Relaxed structures from a DFT study of SiHN(CH3)2 adsorbed on Si-terminated CoSi2(111)

They can include metastable forms and reference structures, such as a clean host or a free molecule. Learned potentials proposed many of the starting structures, and made any amorphous part.

A slab (C2Co36H7NSi73), relaxed in rev-vdW-DF2 with the first 54 atoms held:
119
Lattice="11.3475 0 0 -5.6737 9.8272 0 0 0 30" pbc="T T F"
Si 0 2.184 6
Si 3.783 2.184 6
Si 7.565 2.184 6
Si -1.891 5.46 6
Si 1.891 5.46 6
Si 5.674 5.46 6
Si -3.782 8.735 6
Si 0 8.735 6
Si 3.783 8.735 6
Co 1.891 1.092 6.772
Co 5.674 1.092 6.772
Co 9.456 1.092 6.772
Co 0 4.368 6.772
Co 3.783 4.368 6.772
Co 7.565 4.368 6.772
Co -1.891 7.643 6.772
Co 1.891 7.643 6.772
Co 5.674 7.643 6.772
Si 0 0 7.544
Si 3.783 0 7.544
Si 7.565 0 7.544
Si -1.891 3.276 7.544
Si 1.891 3.276 7.544
Si 5.674 3.276 7.544
Si -3.783 6.552 7.544
Si 0 6.552 7.544
Si 3.783 6.552 7.544
Si 1.891 1.092 9.088
Si 5.674 1.092 9.088
Si 9.456 1.092 9.088
Si 0 4.368 9.088
Si 3.783 4.368 9.088
Si 7.565 4.368 9.088
Si -1.891 7.643 9.088
Si 1.891 7.643 9.088
Si 5.674 7.643 9.088
Co 0 0 9.861
Co 3.783 0 9.861
Co 7.565 0 9.861
Co -1.891 3.276 9.861
Co 1.891 3.276 9.861
Co 5.674 3.276 9.861
Co -3.783 6.552 9.861
Co 0 6.552 9.861
Co 3.783 6.552 9.861
Si 0 2.184 10.633
Si 3.783 2.184 10.633
Si 7.565 2.184 10.633
Si -1.891 5.46 10.633
Si 1.891 5.46 10.633
Si 5.674 5.46 10.633
Si -3.782 8.735 10.633
Si 0 8.735 10.633
Si 3.783 8.735 10.633
Si -1.856 3.256 12.193
Si 1.917 3.257 12.193
Si 5.7 3.256 12.191
Si -3.75 6.535 12.192
Si 0.032 6.539 12.196
Si 3.814 6.536 12.19
Si -5.639 9.81 12.19
Si -1.862 9.814 12.178
Si 1.92 9.812 12.188
Co 0.027 2.163 12.943
Co 3.798 2.17 12.939
Co 7.599 2.173 12.932
Co -1.861 5.441 12.935
Co 1.922 5.444 12.934
Co 5.701 5.443 12.942
Co -3.751 8.721 12.949
Co 0.023 8.721 12.948
Co 3.812 8.723 12.938
Si 1.913 1.075 13.723
Si 5.696 1.081 13.685
Si 9.473 1.076 13.721
Si 0.026 4.352 13.71
Si 3.803 4.352 13.716
Si 7.589 4.356 13.715
Si -1.866 7.63 13.711
Si 1.909 7.637 13.701
Si 5.693 7.632 13.709
Si 7.603 2.184 15.244
Si -1.864 5.451 15.247
Si 1.921 5.453 15.247
Si 5.7 5.465 15.249
Si 0.02 2.151 15.259
Si 3.791 2.169 15.25
Si -3.777 8.712 15.255
Si 3.812 8.722 15.253
Si 0.015 8.775 15.278
Co 1.925 1.066 16.038
Co 9.454 1.073 16.035
Co 5.718 1.16 15.999
Co 0.029 4.345 16.013
Co 3.806 4.36 16.026
Co 7.597 4.363 16.027
Co -1.866 7.637 16.012
Co 1.905 7.648 15.995
Co 5.693 7.632 16.02
Si 0.025 6.529 16.637
Si -1.862 3.271 16.678
Si 1.909 3.269 16.682
Si 5.709 3.328 16.689
Si -3.759 6.545 16.683
Si 3.78 6.552 16.686
Si -5.671 9.825 16.695
Si -1.916 9.755 16.811
Si 1.908 9.799 16.779
Si 5.373 1.003 18.169
N 6.957 0.165 18.714
H 7.894 2.069 18.894
H 0.475 8.045 18.962
H 4.951 1.816 19.357
C 7.816 1.126 19.455
C 1.145 8.734 19.488
H 8.826 0.704 19.568
H 2.132 8.255 19.591
H 7.38 1.326 20.447
H 0.735 8.957 20.486

A slab (C2Co36H7NSi73), relaxed in rev-vdW-DF2 with the first 54 atoms held:
119
Lattice="11.3475 0 0 -5.6737 9.8272 0 0 0 30" pbc="T T F"
Si 0 2.184 6
Si 3.783 2.184 6
Si 7.565 2.184 6
Si -1.891 5.46 6
Si 1.891 5.46 6
Si 5.674 5.46 6
Si -3.782 8.735 6
Si 0 8.735 6
Si 3.783 8.735 6
Co 1.891 1.092 6.772
Co 5.674 1.092 6.772
Co 9.456 1.092 6.772
Co 0 4.368 6.772
Co 3.783 4.368 6.772
Co 7.565 4.368 6.772
Co -1.891 7.643 6.772
Co 1.891 7.643 6.772
Co 5.674 7.643 6.772
Si 0 0 7.544
Si 3.783 0 7.544
Si 7.565 0 7.544
Si -1.891 3.276 7.544
Si 1.891 3.276 7.544
Si 5.674 3.276 7.544
Si -3.783 6.552 7.544
Si 0 6.552 7.544
Si 3.783 6.552 7.544
Si 1.891 1.092 9.088
Si 5.674 1.092 9.088
Si 9.456 1.092 9.088
Si 0 4.368 9.088
Si 3.783 4.368 9.088
Si 7.565 4.368 9.088
Si -1.891 7.643 9.088
Si 1.891 7.643 9.088
Si 5.674 7.643 9.088
Co 0 0 9.861
Co 3.783 0 9.861
Co 7.565 0 9.861
Co -1.891 3.276 9.861
Co 1.891 3.276 9.861
Co 5.674 3.276 9.861
Co -3.783 6.552 9.861
Co 0 6.552 9.861
Co 3.783 6.552 9.861
Si 0 2.184 10.633
Si 3.783 2.184 10.633
Si 7.565 2.184 10.633
Si -1.891 5.46 10.633
Si 1.891 5.46 10.633
Si 5.674 5.46 10.633
Si -3.782 8.735 10.633
Si 0 8.735 10.633
Si 3.783 8.735 10.633
Si -1.864 3.261 12.182
Si 1.918 3.26 12.189
Si 5.704 3.261 12.189
Si -3.754 6.533 12.191
Si 0.017 6.529 12.194
Si 3.822 6.532 12.195
Si -5.646 9.814 12.187
Si -1.866 9.812 12.184
Si 1.919 9.824 12.195
Co 0.024 2.17 12.938
Co 3.809 2.17 12.934
Co 1.919 5.447 12.928
Co -3.758 8.721 12.934
Co 0.023 8.722 12.931
Co 3.81 8.723 12.934
Co 7.592 2.185 12.955
Co -1.878 5.435 12.957
Co 5.712 5.437 12.953
Si 1.914 1.079 13.702
Si 5.695 1.082 13.707
Si 9.478 1.081 13.713
Si 0.023 4.356 13.711
Si 3.803 4.355 13.711
Si -1.872 7.629 13.707
Si 1.911 7.634 13.703
Si 5.696 7.63 13.711
Si 7.586 4.357 13.77
Si 0.04 2.165 15.238
Si 3.783 2.17 15.238
Si 1.912 5.451 15.239
Si -3.767 8.738 15.241
Si 0.012 8.73 15.243
Si 3.802 8.73 15.246
Si 7.587 2.191 15.263
Si -1.888 5.433 15.275
Si 5.699 5.44 15.266
Co 1.908 1.083 16.014
Co 5.691 1.097 16.008
Co 9.47 1.092 16.018
Co 0.024 4.365 16.012
Co 3.796 4.365 16.017
Co -1.877 7.631 16.008
Co 1.908 7.634 16.005
Co 5.682 7.631 16.016
Co 7.57 4.363 16.192
Si -1.775 3.245 16.723
Si 1.904 3.274 16.688
Si 5.615 3.259 16.7
Si -3.783 6.6 16.661
Si 0.022 6.556 16.672
Si 3.781 6.553 16.692
Si -5.659 9.816 16.692
Si -1.877 9.817 16.69
Si 1.895 9.804 16.656
Si 7.762 3.649 18.326
H 7.376 2.293 18.823
H -2.31 6.156 18.861
N 8.038 4.53 19.77
C -2.654 5.826 19.849
H -3.334 6.596 20.257
H -1.77 5.764 20.509
H 7.2 3.009 20.968
C 7.664 3.997 21.073
H 6.945 4.668 21.574
H 8.552 3.903 21.723

A slab (C2Co36H7NSi73), relaxed in rev-vdW-DF2 with the first 54 atoms held:
119
Lattice="11.3475 0 0 -5.6737 9.8272 0 0 0 30" pbc="T T F"
Si 0 2.184 6
Si 3.783 2.184 6
Si 7.565 2.184 6
Si -1.891 5.46 6
Si 1.891 5.46 6
Si 5.674 5.46 6
Si -3.782 8.735 6
Si 0 8.735 6
Si 3.783 8.735 6
Co 1.891 1.092 6.772
Co 5.674 1.092 6.772
Co 9.456 1.092 6.772
Co 0 4.368 6.772
Co 3.783 4.368 6.772
Co 7.565 4.368 6.772
Co -1.891 7.643 6.772
Co 1.891 7.643 6.772
Co 5.674 7.643 6.772
Si 0 0 7.544
Si 3.783 0 7.544
Si 7.565 0 7.544
Si -1.891 3.276 7.544
Si 1.891 3.276 7.544
Si 5.674 3.276 7.544
Si -3.783 6.552 7.544
Si 0 6.552 7.544
Si 3.783 6.552 7.544
Si 1.891 1.092 9.088
Si 5.674 1.092 9.088
Si 9.456 1.092 9.088
Si 0 4.368 9.088
Si 3.783 4.368 9.088
Si 7.565 4.368 9.088
Si -1.891 7.643 9.088
Si 1.891 7.643 9.088
Si 5.674 7.643 9.088
Co 0 0 9.861
Co 3.783 0 9.861
Co 7.565 0 9.861
Co -1.891 3.276 9.861
Co 1.891 3.276 9.861
Co 5.674 3.276 9.861
Co -3.783 6.552 9.861
Co 0 6.552 9.861
Co 3.783 6.552 9.861
Si 0 2.184 10.633
Si 3.783 2.184 10.633
Si 7.565 2.184 10.633
Si -1.891 5.46 10.633
Si 1.891 5.46 10.633
Si 5.674 5.46 10.633
Si -3.782 8.735 10.633
Si 0 8.735 10.633
Si 3.783 8.735 10.633
Si -1.854 3.25 12.195
Si 1.919 3.256 12.189
Si 5.691 3.252 12.195
Si -3.754 6.548 12.194
Si 0.028 6.536 12.189
Si 3.809 6.536 12.185
Si -5.643 9.812 12.191
Si -1.864 9.811 12.182
Si 1.917 9.809 12.187
Co 7.59 2.165 12.934
Co -1.865 5.441 12.928
Co 1.917 5.443 12.934
Co 5.697 5.446 12.931
Co 0.025 8.721 12.937
Co 3.807 8.721 12.934
Co 0.039 2.161 12.953
Co 3.795 2.159 12.955
Co -3.754 8.736 12.958
Si 5.694 1.078 13.713
Si 9.479 1.079 13.711
Si 0.022 4.355 13.712
Si 3.802 4.354 13.708
Si 7.584 4.355 13.703
Si -1.869 7.629 13.71
Si 1.914 7.629 13.702
Si 5.696 7.633 13.707
Si 1.912 1.078 13.771
Si 7.581 2.169 15.246
Si -1.873 5.445 15.239
Si 1.905 5.465 15.238
Si 5.685 5.45 15.243
Si 0.038 8.709 15.237
Si 3.789 8.719 15.242
Si 0.031 2.17 15.266
Si 3.788 2.161 15.263
Si -3.757 8.745 15.275
Co 5.683 1.079 16.017
Co 9.473 1.09 16.016
Co 3.787 4.349 16.009
Co 0.01 4.356 16.018
Co 7.582 4.357 16.005
Co -1.876 7.623 16.011
Co 1.909 7.633 16.014
Co 5.693 7.636 16.008
Co 1.899 1.089 16.195
Si -1.892 3.276 16.692
Si 1.877 3.334 16.701
Si 5.697 3.283 16.657
Si 0.009 6.54 16.688
Si 3.799 6.543 16.69
Si 7.573 6.529 16.671
Si -1.803 9.74 16.719
Si 1.909 9.819 16.692
Si 5.632 9.802 16.663
Si 2.62 1.27 18.328
H 3.591 2.292 18.828
H -4.568 8.727 18.844
N 2.019 0.565 19.77
C -4.432 9.166 19.841
H 5.918 9.348 20.281
H -3.909 8.421 20.468
H 2.928 2.036 20.98
C 2.317 1.131 21.08
H 1.383 1.396 21.608
H 2.865 0.402 21.702

A slab (C2Co36H7NSi73), relaxed in rev-vdW-DF2 with the first 54 atoms held:
119
Lattice="11.3475 0 0 -5.6737 9.8272 0 0 0 30" pbc="T T F"
Si 0 2.184 6
Si 3.783 2.184 6
Si 7.565 2.184 6
Si -1.891 5.46 6
Si 1.891 5.46 6
Si 5.674 5.46 6
Si -3.782 8.735 6
Si 0 8.735 6
Si 3.783 8.735 6
Co 1.891 1.092 6.772
Co 5.674 1.092 6.772
Co 9.456 1.092 6.772
Co 0 4.368 6.772
Co 3.783 4.368 6.772
Co 7.565 4.368 6.772
Co -1.891 7.643 6.772
Co 1.891 7.643 6.772
Co 5.674 7.643 6.772
Si 0 0 7.544
Si 3.783 0 7.544
Si 7.565 0 7.544
Si -1.891 3.276 7.544
Si 1.891 3.276 7.544
Si 5.674 3.276 7.544
Si -3.783 6.552 7.544
Si 0 6.552 7.544
Si 3.783 6.552 7.544
Si 1.891 1.092 9.088
Si 5.674 1.092 9.088
Si 9.456 1.092 9.088
Si 0 4.368 9.088
Si 3.783 4.368 9.088
Si 7.565 4.368 9.088
Si -1.891 7.643 9.088
Si 1.891 7.643 9.088
Si 5.674 7.643 9.088
Co 0 0 9.861
Co 3.783 0 9.861
Co 7.565 0 9.861
Co -1.891 3.276 9.861
Co 1.891 3.276 9.861
Co 5.674 3.276 9.861
Co -3.783 6.552 9.861
Co 0 6.552 9.861
Co 3.783 6.552 9.861
Si 0 2.184 10.633
Si 3.783 2.184 10.633
Si 7.565 2.184 10.633
Si -1.891 5.46 10.633
Si 1.891 5.46 10.633
Si 5.674 5.46 10.633
Si -3.782 8.735 10.633
Si 0 8.735 10.633
Si 3.783 8.735 10.633
Si -1.862 3.262 12.189
Si 1.919 3.261 12.191
Si 5.703 3.256 12.185
Si -3.744 6.529 12.196
Si 0.027 6.534 12.183
Si 3.801 6.527 12.195
Si -5.642 9.823 12.194
Si -1.86 9.81 12.186
Si 1.92 9.809 12.188
Co 3.809 2.167 12.933
Co 7.593 2.167 12.935
Co 5.701 5.439 12.93
Co -3.752 8.721 12.932
Co 0.027 8.719 12.939
Co 3.813 8.72 12.927
Co 0.025 2.186 12.952
Co -1.853 5.439 12.956
Co 1.901 5.439 12.957
Si 1.912 1.081 13.709
Si 5.694 1.082 13.704
Si 9.478 1.079 13.712
Si 3.801 4.355 13.706
Si 7.588 4.353 13.709
Si -1.868 7.632 13.714
Si 1.915 7.633 13.71
Si 5.698 7.628 13.701
Si 0.021 4.356 13.77
Si 3.813 2.163 15.241
Si 7.572 2.157 15.239
Si 5.695 5.438 15.243
Si -3.757 8.721 15.245
Si 0.023 8.747 15.239
Si 3.805 8.722 15.237
Si 0.015 2.182 15.265
Si -1.856 5.442 15.263
Si 1.888 5.443 15.275
Co 1.903 1.075 16.013
Co 5.691 1.081 16.017
Co 9.479 1.073 16.018
Co 7.595 4.349 16.011
Co 3.797 4.357 16.005
Co -1.866 7.625 16.019
Co 1.918 7.635 16.012
Co 5.693 7.631 16.002
Co 0.014 4.344 16.191
Si 1.947 3.227 16.659
Si 9.427 3.206 16.7
Si 5.684 3.27 16.693
Si 3.811 6.546 16.67
Si 7.559 6.544 16.66
Si 0.047 6.644 16.725
Si -5.66 9.803 16.687
Si -1.881 9.823 16.693
Si 1.91 9.817 16.687
Si -0.511 4.872 18.325
H -1.878 5.216 18.822
H 2.297 4.723 18.863
N 0.388 4.664 19.769
C 1.837 4.58 19.85
H 2.163 3.602 20.248
H 2.226 5.37 20.518
H -1.351 4.694 20.965
C -0.263 4.6 21.072
H -0.043 3.638 21.567
H 0.099 5.412 21.727

A slab (C2Co36H7NSi73), relaxed in rev-vdW-DF2 with the first 54 atoms held:
119
Lattice="11.3475 0 0 -5.6737 9.8272 0 0 0 30" pbc="T T F"
Si 0 2.184 6
Si 3.783 2.184 6
Si 7.565 2.184 6
Si -1.891 5.46 6
Si 1.891 5.46 6
Si 5.674 5.46 6
Si -3.782 8.735 6
Si 0 8.735 6
Si 3.783 8.735 6
Co 1.891 1.092 6.772
Co 5.674 1.092 6.772
Co 9.456 1.092 6.772
Co 0 4.368 6.772
Co 3.783 4.368 6.772
Co 7.565 4.368 6.772
Co -1.891 7.643 6.772
Co 1.891 7.643 6.772
Co 5.674 7.643 6.772
Si 0 0 7.544
Si 3.783 0 7.544
Si 7.565 0 7.544
Si -1.891 3.276 7.544
Si 1.891 3.276 7.544
Si 5.674 3.276 7.544
Si -3.783 6.552 7.544
Si 0 6.552 7.544
Si 3.783 6.552 7.544
Si 1.891 1.092 9.088
Si 5.674 1.092 9.088
Si 9.456 1.092 9.088
Si 0 4.368 9.088
Si 3.783 4.368 9.088
Si 7.565 4.368 9.088
Si -1.891 7.643 9.088
Si 1.891 7.643 9.088
Si 5.674 7.643 9.088
Co 0 0 9.861
Co 3.783 0 9.861
Co 7.565 0 9.861
Co -1.891 3.276 9.861
Co 1.891 3.276 9.861
Co 5.674 3.276 9.861
Co -3.783 6.552 9.861
Co 0 6.552 9.861
Co 3.783 6.552 9.861
Si 0 2.184 10.633
Si 3.783 2.184 10.633
Si 7.565 2.184 10.633
Si -1.891 5.46 10.633
Si 1.891 5.46 10.633
Si 5.674 5.46 10.633
Si -3.782 8.735 10.633
Si 0 8.735 10.633
Si 3.783 8.735 10.633
Si -1.863 3.257 12.191
Si 1.908 3.254 12.194
Si 5.713 3.257 12.195
Si -3.755 6.538 12.187
Si 0.026 6.536 12.185
Si 3.811 6.548 12.195
Si -5.647 9.812 12.182
Si -1.865 9.811 12.189
Si 1.922 9.813 12.189
Co 3.811 2.171 12.928
Co -1.867 5.446 12.934
Co 1.914 5.446 12.931
Co 5.701 5.447 12.934
Co -3.759 8.722 12.938
Co 0.026 8.722 12.934
Co 0.014 2.159 12.957
Co 7.602 2.161 12.952
Co 3.809 8.736 12.955
Si 1.914 1.08 13.711
Si 5.694 1.08 13.712
Si 0.019 4.354 13.707
Si 3.802 4.358 13.704
Si 7.587 4.354 13.711
Si -1.869 7.631 13.702
Si 1.912 7.633 13.707
Si 5.695 7.633 13.713
Si 9.477 1.081 13.768
Si 3.802 2.175 15.24
Si -1.875 5.462 15.241
Si 1.903 5.454 15.244
Si 5.693 5.454 15.246
Si -3.743 8.717 15.238
Si 0 8.721 15.238
Si 0.003 2.157 15.274
Si 7.59 2.164 15.265
Si 3.804 8.743 15.263
Co 1.914 1.09 16.013
Co 5.687 1.09 16.018
Co 0.014 4.354 16.008
Co 3.798 4.358 16.006
Co 7.573 4.355 16.016
Co -1.875 7.634 16.014
Co 1.908 7.649 16.008
Co 5.688 7.644 16.018
Co 9.461 1.088 16.19
Si -1.892 3.324 16.659
Si 1.912 3.28 16.673
Si 5.672 3.277 16.692
Si -3.769 6.54 16.692
Si 0.014 6.541 16.69
Si 3.786 6.528 16.656
Si -5.559 9.797 16.724
Si -1.878 9.825 16.688
Si 1.832 9.81 16.7
Si 9.647 0.375 18.326
H 3.596 8.843 18.82
H -0.451 2.898 18.882
N 9.909 1.254 19.774
C -0.802 2.558 19.866
H -1.498 3.317 20.268
H 0.074 2.506 20.537
H 3.406 9.545 20.961
C 9.533 0.71 21.073
H 8.804 1.372 21.572
H 10.418 0.622 21.728
